Relaxed structures: CuF3

In CuF3, every Cu atom was replaced by Ag or Au. Each began in the structure of CuF3, and the atoms and the lattice relaxed within its symmetry.

CuF3 (R-3c), relaxed in LDA (GPAW):
{"group": "R-3c", "cell": {"a": 4.826, "c": 12.901}, "sites": [["Cu", "6b", 0, 0, 0], ["F", "18e", 0, 0.3762, 0.25]]}

CuF3 (R-3c), relaxed in vdW-DF3-opt1 (Quantum ESPRESSO):
{"group": "R-3c", "cell": {"a": 4.903, "c": 13.074}, "sites": [["Cu", "6b", 0, 0, 0], ["F", "18e", 0, 0.3795, 0.25]]}

AgF3 (R-3c), relaxed in r2SCAN (our DFT code) (doubtful):
{"group": "R-3c", "cell": {"a": 5.721, "c": 14.075}, "sites": [["Ag", "6b", 0, 0, 0], ["F", "18e", 0, 0.469, 0.25]]}

AgF3 (R-3c), relaxed in PBEsol (VASP):
{"group": "R-3c", "cell": {"a": 5.59, "c": 14.053}, "sites": [["Ag", "6b", 0, 0, 0], ["F", "18e", 0, 0.4294, 0.25]]}

AgF3 (R-3c), relaxed in vdW-DF3-opt1 (Quantum ESPRESSO) (doubtful: it relaxed to a cell whose proportions differ from the given one's by over 8%):
{"group": "R-3c", "cell": {"a": 5.322, "c": 14.463}, "sites": [["Ag", "6b", 0, 0, 0], ["F", "18e", 0, 0.3824, 0.25]]}

AgF3 (R-3c), relaxed in LDA (SIESTA) (doubtful: it relaxed to a cell whose proportions differ from the given one's by over 8%):
{"group": "R-3c", "cell": {"a": 4.804, "c": 14.738}, "sites": [["Ag", "6b", 0, 0, 0], ["F", "18e", 0, 0.3263, 0.75]]}

AuF3 (R-3m), unstable to distortion according to a learned potential, relaxed in r2SCAN (our DFT code):
{"group": "R-3m", "cell": {"a": 5.864, "c": 7.184}, "sites": [["Au", "3a", 0, 0, 0], ["F", "9d", 0, 0.5, 0.5]]}

AuF3 (started in R-3m), unstable to distortion according to a learned potential, relaxed in PBEsol (VASP):
{"group": "Pm-3m", "cell": {"a": 4.137}, "sites": [["Au", "1a", 0, 0, 0], ["F", "3d", 0, 0, 0.5]]}

AuF3 (R-3m), unstable to distortion according to a learned potential, relaxed in LDA (GPAW):
{"group": "R-3m", "cell": {"a": 5.83, "c": 7.146}, "sites": [["Au", "3a", 0, 0, 0], ["F", "9d", 0, 0.5, 0.5]]}

AuF3 (started in R-3m), unstable to distortion according to a learned potential, relaxed in vdW-DF3-opt1 (Quantum ESPRESSO):
{"group": "Pm-3m", "cell": {"a": 4.155}, "sites": [["Au", "1a", 0, 0, 0], ["F", "3d", 0, 0, 0.5]]}

AuF3 (started in R-3m), unstable to distortion according to a learned potential, relaxed in HSE06 (our DFT code):
{"group": "Pm-3m", "cell": {"a": 4.14}, "sites": [["Au", "1a", 0, 0, 0], ["F", "3d", 0, 0, 0.5]]}

AuF3 (started in R-3m), unstable to distortion according to a learned potential, relaxed in HSE12 (our DFT code):
{"group": "Pm-3m", "cell": {"a": 4.129}, "sites": [["Au", "1a", 0, 0, 0], ["F", "3d", 0, 0, 0.5]]}

AgF3 (R-3c), held on the lattice of CuF3, relaxed in r2SCAN (our DFT code):
{"group": "R-3c", "cell": {"a": 5.038, "c": 12.927}, "sites": [["Ag", "6b", 0, 0, 0], ["F", "18e", 0, 0.3225, 0.25]]}

AgF3 (R-3c), held on the lattice of CuF3, relaxed in PBEsol (VASP):
{"group": "R-3c", "cell": {"a": 5.042, "c": 12.962}, "sites": [["Ag", "6b", 0, 0, 0], ["F", "18e", 0, 0.3241, 0.75]]}

AgF3 (R-3c), held on the lattice of CuF3, relaxed in vdW-DF3-opt1 (Quantum ESPRESSO):
{"group": "R-3c", "cell": {"a": 4.902, "c": 13.075}, "sites": [["Ag", "6b", 0, 0, 0], ["F", "18e", 0, 0.3059, 0.25]]}

AgF3 (R-3c), held on the lattice of CuF3, relaxed in HSE06 (our DFT code):
{"group": "R-3c", "cell": {"a": 5.281, "c": 12.938}, "sites": [["Ag", "6b", 0, 0, 0], ["F", "18e", 0, 0.3602, 0.75]]}

AgF3 (R-3c), held on the lattice of CuF3, relaxed in HSE12 (our DFT code):
{"group": "R-3c", "cell": {"a": 5.261, "c": 12.887}, "sites": [["Ag", "6b", 0, 0, 0], ["F", "18e", 0, 0.3605, 0.25]]}

AgF3 (R-3c), held on the lattice of CuF3, relaxed in LDA (SIESTA) (doubtful: it relaxed to a cell whose proportions differ from the given one's by over 8%):
{"group": "R-3c", "cell": {"a": 4.639, "c": 13.025}, "sites": [["Ag", "6b", 0, 0, 0], ["F", "18e", 0, 0.2867, 0.25]]}
